Relaxed surfaces of BiLi7O12Ga4 (Pmn21)

Miller indices refer to the conventional cell with roughly a = 6.3 Å, b = 16.8 Å, c = 5.0 Å. A slab's termination, or an adsorbate's site, needn't be the most stable one. Unless it was free, the lattice is the bulk crystal's, which may come from another functional.

A (010) slab (2 Bi, 8 Ga, 14 Li and 24 O atoms), relaxed in r2SCAN+rVV10:
48
Lattice="5.0124 0 0 0 6.2247 0 0 0 29.316" pbc="T T F"
O 1.922 1.559 7.322
O 1.922 4.666 7.322
Li 0.045 1.559 7.374
Li 0.045 4.666 7.374
Ga 2.484 0 8.119
Ga 2.49 3.112 8.129
O 4.351 0 8.214
O 4.356 3.112 8.223
O 1.842 0 9.876
O 1.854 3.112 9.887
Ga 5.008 0 9.965
Ga 0.007 3.112 9.976
O 4.444 1.555 10.809
O 4.444 4.67 10.809
Li 2.477 1.537 10.865
Li 2.477 4.688 10.865
O 1.894 1.532 12.707
Li 4.992 1.523 12.669
O 1.894 4.693 12.707
Li 4.992 4.701 12.669
Li 2.483 0 13.616
O 4.384 0 13.674
Bi 2.504 3.112 13.749
O 4.523 3.112 13.748
O 2.016 0 15.568
Bi 5.011 0 15.567
O 1.878 3.112 15.642
Li 4.989 3.112 15.7
Li 2.485 1.589 16.647
O 4.4 1.581 16.609
Li 2.485 4.636 16.647
O 4.4 4.644 16.609
O 1.937 1.557 18.507
Li 4.984 1.575 18.451
Li 4.984 4.649 18.451
O 1.937 4.667 18.507
Ga 2.513 0 19.34
O 4.36 0 19.429
Ga 2.502 3.112 19.351
O 4.348 3.112 19.44
O 1.85 0 21.093
O 1.845 3.112 21.102
Ga 4.996 0 21.187
Ga 4.991 3.112 21.197
Li 2.551 1.554 21.942
Li 2.551 4.671 21.942
O 4.428 1.554 21.993
O 4.428 4.671 21.993

A (010) slab (4 Bi, 16 Ga, 28 Li and 48 O atoms), relaxed in r2SCAN+rVV10 with the first 54 atoms held:
96
Lattice="5.0124 0 0 0 6.2247 0 0 0 45.9807" pbc="T T F"
O 4.394 0 13.674
Bi 2.514 3.112 13.749
O 4.532 3.112 13.75
Bi 0.008 0 15.567
O 2.026 0 15.566
O 1.887 3.112 15.641
Li 4.998 3.112 15.704
Li 2.494 1.589 16.649
O 4.409 1.579 16.612
Li 2.494 4.636 16.649
O 4.409 4.645 16.612
O 1.943 1.557 18.503
Li 4.988 1.575 18.45
Li 4.988 4.65 18.45
O 1.943 4.668 18.503
Ga 2.506 0 19.351
O 4.357 0 19.442
Ga 2.496 3.112 19.36
O 4.347 3.112 19.451
O 1.849 0 21.088
O 1.843 3.112 21.095
Ga 5.009 0 21.178
Ga 5.003 3.112 21.186
O 4.451 1.554 22.032
O 4.451 4.67 22.032
Li 2.478 1.555 22.086
Li 2.478 4.67 22.086
O 1.945 1.558 23.949
Li 4.985 1.557 23.895
O 1.945 4.667 23.949
Li 4.985 4.667 23.895
Ga 2.497 0 24.795
Ga 2.502 3.112 24.803
O 4.35 0 24.885
O 4.355 3.112 24.893
O 1.84 0 26.53
O 1.851 3.112 26.538
Ga 5.002 0 26.621
Ga 0 3.112 26.63
Li 2.481 1.537 27.531
O 4.449 1.555 27.477
Li 2.481 4.687 27.531
O 4.449 4.669 27.477
Li 5.001 1.524 29.332
Li 5.001 4.701 29.332
O 1.903 1.533 29.369
O 1.903 4.692 29.369
Li 2.492 0 30.277
O 4.394 0 30.339
Bi 2.514 3.112 30.414
O 4.532 3.112 30.415
Bi 0.008 0 32.232
O 2.026 0 32.231
O 1.887 3.112 32.306
O 1.931 1.559 7.324
O 1.931 4.666 7.324
Li 0.054 1.559 7.377
Li 0.054 4.666 7.377
Ga 2.493 0 8.12
Ga 2.498 3.112 8.13
O 4.359 0 8.216
O 4.365 3.112 8.225
O 1.849 0 9.878
O 1.861 3.112 9.889
Ga 0.003 0 9.967
Ga 0.014 3.112 9.977
O 4.451 1.555 10.811
O 4.451 4.669 10.811
Li 2.484 1.537 10.867
Li 2.484 4.688 10.867
O 1.903 1.532 12.708
Li 5 1.523 12.671
O 1.903 4.692 12.708
Li 5 4.701 12.671
Li 2.488 0 13.617
Li 4.994 3.112 32.364
Li 2.494 1.589 33.31
O 4.409 1.58 33.272
Li 2.494 4.636 33.31
O 4.409 4.645 33.272
Li 4.991 1.575 35.114
Li 4.991 4.649 35.114
O 1.945 1.557 35.17
O 1.945 4.668 35.17
Ga 2.521 0 36.004
Ga 2.509 3.112 36.014
O 4.367 0 36.092
O 4.355 3.112 36.102
O 1.859 0 37.756
O 1.853 3.112 37.765
Ga 5.004 0 37.85
Ga 4.999 3.112 37.86
Li 2.56 1.554 38.604
Li 2.56 4.671 38.604
O 4.437 1.554 38.657
O 4.437 4.671 38.657
